Relaxed structures from a DFT study of atomic O adsorbed on Ru(0001) precovered with 5.9 C2H5 per nm²

They can include metastable forms and reference structures, such as a clean host or a free molecule. Learned potentials proposed many of the starting structures, and made any amorphous part.

A slab (C12H30ORu64), relaxed in rev-vdW-DF2 with the first 32 atoms held:
107
Lattice="10.8425 0 0 -5.4212 9.3898 0 0 0 22.5" pbc="T T F"
Ru 0 1.565 6
Ru 2.711 1.565 6
Ru 5.421 1.565 6
Ru 8.132 1.565 6
Ru -1.355 3.912 6
Ru 1.355 3.912 6
Ru 4.066 3.912 6
Ru 6.777 3.912 6
Ru -2.711 6.26 6
Ru 0 6.26 6
Ru 2.711 6.26 6
Ru 5.421 6.26 6
Ru -4.066 8.607 6
Ru -1.355 8.607 6
Ru 1.355 8.607 6
Ru 4.066 8.607 6
Ru 1.355 0.783 8.138
Ru 4.066 0.783 8.138
Ru 6.777 0.783 8.138
Ru 9.487 0.783 8.138
Ru 0 3.13 8.138
Ru 2.711 3.13 8.138
Ru 5.421 3.13 8.138
Ru 8.132 3.13 8.138
Ru -1.355 5.477 8.138
Ru 1.355 5.477 8.138
Ru 4.066 5.477 8.138
Ru 6.777 5.477 8.138
Ru -2.711 7.825 8.138
Ru 0 7.825 8.138
Ru 2.711 7.825 8.138
Ru 5.421 7.825 8.138
Ru 5.422 1.589 10.235
Ru -1.345 3.925 10.234
Ru 4.076 8.601 10.229
Ru 0.006 1.535 10.288
Ru 2.71 1.55 10.278
Ru 8.155 1.553 10.278
Ru 1.354 3.933 10.29
Ru 4.07 3.909 10.265
Ru 6.78 3.919 10.264
Ru -2.698 6.243 10.265
Ru 0.01 6.247 10.264
Ru 2.697 6.268 10.29
Ru 5.436 6.286 10.268
Ru -4.094 8.615 10.287
Ru -1.349 8.616 10.259
Ru 1.37 8.6 10.286
Ru 4.105 0.806 12.305
Ru 6.75 0.814 12.317
Ru 2.711 3.098 12.32
Ru 5.43 3.08 12.337
Ru 8.15 3.139 12.304
Ru -0.024 3.158 12.297
Ru 4.085 5.466 12.309
Ru 6.765 5.492 12.329
Ru -2.713 7.817 12.3
Ru 0.036 7.8 12.316
Ru 1.422 0.855 12.406
Ru 9.495 0.906 12.439
Ru 1.412 5.514 12.437
Ru -1.354 5.573 12.362
Ru 2.674 7.833 12.367
Ru 5.454 7.784 12.476
O 4.008 8.645 13.596
C 5.496 1.806 14.093
C 9.326 2.284 14.121
C 5.553 6.325 14.106
C -1.464 6.853 14.095
H 4.622 1.085 14.239
H 6.395 1.082 14.219
H 8.413 3.019 14.172
H 6.364 5.48 14.17
H 4.582 5.714 14.216
H -2.335 7.624 14.17
C 1.881 1.768 14.33
H 2.663 2.606 14.283
H -0.661 3.024 14.26
H -0.559 7.528 14.279
C 1.763 5.327 14.582
H 0.994 2.303 14.694
H 2.669 4.712 14.72
H 0.929 4.686 14.919
H 3.188 0.202 15.214
H 2.729 7.204 15.168
H -2.556 5.422 15.332
H 8.367 0.823 15.431
C 9.217 1.52 15.448
C 5.522 2.648 15.383
H 4.639 3.303 15.438
H 6.414 3.292 15.407
C -1.636 6.022 15.38
H 0.989 7.2 15.449
C 2.332 0.843 15.469
H -0.793 5.332 15.518
C 1.885 6.564 15.468
C 5.697 7.012 15.472
H 10.123 0.92 15.614
H -4.152 7.47 15.565
H 4.941 7.801 15.581
H 1.503 0.175 15.742
H 5.533 2.011 16.286
H 9.095 2.209 16.302
H 5.572 6.29 16.299
H -1.691 6.668 16.275
H 2.598 1.424 16.372
H 2.048 6.27 16.524

A slab (C12H30ORu64), relaxed in rev-vdW-DF2 with the first 32 atoms held:
107
Lattice="10.8425 0 0 -5.4212 9.3898 0 0 0 22.5" pbc="T T F"
Ru 0 1.565 6
Ru 2.711 1.565 6
Ru 5.421 1.565 6
Ru 8.132 1.565 6
Ru -1.355 3.912 6
Ru 1.355 3.912 6
Ru 4.066 3.912 6
Ru 6.777 3.912 6
Ru -2.711 6.26 6
Ru 0 6.26 6
Ru 2.711 6.26 6
Ru 5.421 6.26 6
Ru -4.066 8.607 6
Ru -1.355 8.607 6
Ru 1.355 8.607 6
Ru 4.066 8.607 6
Ru 1.355 0.783 8.138
Ru 4.066 0.783 8.138
Ru 6.777 0.783 8.138
Ru 9.487 0.783 8.138
Ru 0 3.13 8.138
Ru 2.711 3.13 8.138
Ru 5.421 3.13 8.138
Ru 8.132 3.13 8.138
Ru -1.355 5.477 8.138
Ru 1.355 5.477 8.138
Ru 4.066 5.477 8.138
Ru 6.777 5.477 8.138
Ru -2.711 7.825 8.138
Ru 0 7.825 8.138
Ru 2.711 7.825 8.138
Ru 5.421 7.825 8.138
Ru 2.719 1.585 10.249
Ru -1.364 3.934 10.249
Ru 4.056 8.611 10.24
Ru -0.004 1.543 10.277
Ru 8.147 1.546 10.275
Ru 5.433 1.567 10.272
Ru 1.367 3.922 10.263
Ru 4.082 3.905 10.266
Ru 6.785 3.913 10.26
Ru -2.707 6.246 10.267
Ru -0.011 6.258 10.271
Ru 2.714 6.283 10.261
Ru 5.437 6.256 10.296
Ru -4.071 8.611 10.28
Ru -1.35 8.612 10.281
Ru 1.384 8.611 10.289
Ru 1.407 0.82 12.333
Ru 4.058 0.821 12.309
Ru -0.014 3.122 12.284
Ru 2.715 3.079 12.345
Ru 8.132 3.143 12.318
Ru 5.445 3.169 12.315
Ru 4.049 5.433 12.335
Ru 1.367 5.506 12.309
Ru -2.701 7.813 12.303
Ru 0.014 7.821 12.315
Ru 6.711 0.82 12.39
Ru 9.48 0.918 12.418
Ru -1.321 5.515 12.391
Ru 6.753 5.558 12.386
Ru 5.454 7.818 12.377
Ru 2.676 7.76 12.461
O 4.071 8.688 13.559
C 2.621 1.845 14.138
C -1.249 2.252 14.108
H -0.364 3.009 14.14
C 2.69 6.291 14.102
H 1.759 1.071 14.236
H 8.699 2.957 14.25
H 3.589 5.535 14.158
H 1.799 5.566 14.218
C 6.679 6.73 14.22
H 3.527 1.192 14.33
H 5.949 7.586 14.325
H -3.185 7.25 14.399
C 6.307 0.865 14.513
C -1.015 5.631 14.537
H 0.158 7.487 14.538
H 5.421 2.889 14.619
H 5.442 0.216 14.72
H -0.212 4.92 14.788
H 7.184 0.339 14.928
H -1.932 5.234 14.996
C -0.657 6.989 15.121
H -1.499 7.696 15.147
C 6.095 2.209 15.197
H 7.032 2.764 15.339
H -0.187 0.886 15.431
C 9.761 1.527 15.45
C 2.466 2.723 15.393
H 1.534 3.306 15.354
H 5.363 5.423 15.372
C 6.379 5.836 15.436
H 3.301 3.433 15.473
H 7.068 4.985 15.502
C 2.802 6.965 15.48
H 3.742 7.53 15.543
H 1.98 7.67 15.649
H 8.9 0.877 15.655
H 5.62 2.1 16.192
H -0.26 6.916 16.153
H 2.45 2.113 16.315
H -0.981 2.244 16.283
H 2.787 6.215 16.291
H 6.458 6.411 16.377

A slab (C12H30ORu64), relaxed in rev-vdW-DF2 with the first 32 atoms held:
107
Lattice="10.8425 0 0 -5.4212 9.3898 0 0 0 22.5" pbc="T T F"
Ru 0 1.565 6
Ru 2.711 1.565 6
Ru 5.421 1.565 6
Ru 8.132 1.565 6
Ru -1.355 3.912 6
Ru 1.355 3.912 6
Ru 4.066 3.912 6
Ru 6.777 3.912 6
Ru -2.711 6.26 6
Ru 0 6.26 6
Ru 2.711 6.26 6
Ru 5.421 6.26 6
Ru -4.066 8.607 6
Ru -1.355 8.607 6
Ru 1.355 8.607 6
Ru 4.066 8.607 6
Ru 1.355 0.783 8.138
Ru 4.066 0.783 8.138
Ru 6.777 0.783 8.138
Ru 9.487 0.783 8.138
Ru 0 3.13 8.138
Ru 2.711 3.13 8.138
Ru 5.421 3.13 8.138
Ru 8.132 3.13 8.138
Ru -1.355 5.477 8.138
Ru 1.355 5.477 8.138
Ru 4.066 5.477 8.138
Ru 6.777 5.477 8.138
Ru -2.711 7.825 8.138
Ru 0 7.825 8.138
Ru 2.711 7.825 8.138
Ru 5.421 7.825 8.138
Ru -2.708 6.277 10.246
Ru 2.731 1.549 10.256
Ru 5.419 1.55 10.264
Ru 0.01 1.564 10.275
Ru 8.143 1.578 10.26
Ru -1.347 3.91 10.279
Ru 1.366 3.916 10.272
Ru 4.061 3.923 10.26
Ru 6.792 3.917 10.272
Ru 0.019 6.244 10.274
Ru 2.707 6.246 10.279
Ru 5.405 6.264 10.287
Ru -4.053 8.614 10.267
Ru -1.362 8.612 10.252
Ru 1.36 8.613 10.273
Ru 4.07 8.61 10.25
Ru 6.766 0.81 12.314
Ru 9.492 0.894 12.334
Ru -0.002 3.128 12.332
Ru 2.704 3.134 12.313
Ru 5.42 3.108 12.286
Ru -1.374 5.492 12.323
Ru 6.773 5.531 12.312
Ru 0.015 7.822 12.318
Ru 2.673 7.803 12.342
Ru 5.473 7.816 12.348
Ru 1.363 0.818 12.392
Ru 4.064 0.849 12.369
Ru 8.133 3.097 12.386
Ru 4.081 5.46 12.411
Ru 1.342 5.573 12.396
Ru -2.72 7.791 12.371
O 4.065 8.666 13.485
C 4.199 2.083 14.116
C -2.684 6.446 14.076
H 5.078 2.834 14.15
H -1.818 5.67 14.17
H 7.241 5.766 14.225
C 1.065 6.784 14.203
H 0.214 7.582 14.215
H 3.309 2.776 14.27
H 7.087 0.94 14.539
C 0.988 0.955 14.511
H -0.054 2.918 14.483
H 1.949 7.407 14.468
C 7.925 2.99 14.55
C 4.312 5.369 14.581
H 0.179 0.247 14.734
H 5.176 4.704 14.744
H 7.048 3.59 14.839
H 3.422 4.797 14.894
H 1.903 0.544 14.954
H 8.805 3.497 14.977
H 8.764 1.042 15.098
C 7.808 1.583 15.115
C 0.668 2.318 15.104
H 1.554 2.954 15.236
H 5.377 7.175 15.21
H -0.113 5.27 15.287
H 5.188 0.609 15.401
C 0.765 5.914 15.434
C -2.586 7.21 15.407
H -1.666 7.809 15.442
C 4.378 1.346 15.456
C 4.492 6.582 15.486
H 3.64 7.275 15.47
H -3.437 7.895 15.525
H 3.462 0.813 15.738
H 1.619 5.259 15.652
H 0.161 2.24 16.086
H 7.424 1.575 16.154
H 4.611 2.056 16.269
H -2.584 6.517 16.267
H 0.591 6.54 16.328
H 4.63 6.252 16.533
